Relaxed crystal structures

Ni3MnO4 (Cmmm), relaxed in r2SCAN+U:
{"group": "Cmmm", "cell": {"a": 8.494, "b": 6, "c": 3.002}, "sites": [["Mn", "2a", 0, 0, 0], ["Ni", "2b", 0.5, 0, 0], ["Ni", "4f", 0.25, 0.25, 0.5], ["O", "4g", 0.2544, 0, 0], ["O", "4j", 0, 0.2585, 0.5]]}

Ni3MnO4 (C2/m), relaxed in r2SCAN+U:
{"group": "C2/m", "cell": {"a": 9.942, "b": 3.001, "c": 5.204, "beta": 100.05}, "sites": [["Mn", "2a", 0, 0, 0], ["Ni", "2d", 0, 0.5, 0.5], ["Ni", "4i", 0.2504, 0, 0.7477], ["O", "4i", 0.1259, 0, 0.3836], ["O", "4i", 0.6304, 0, 0.8684]]}
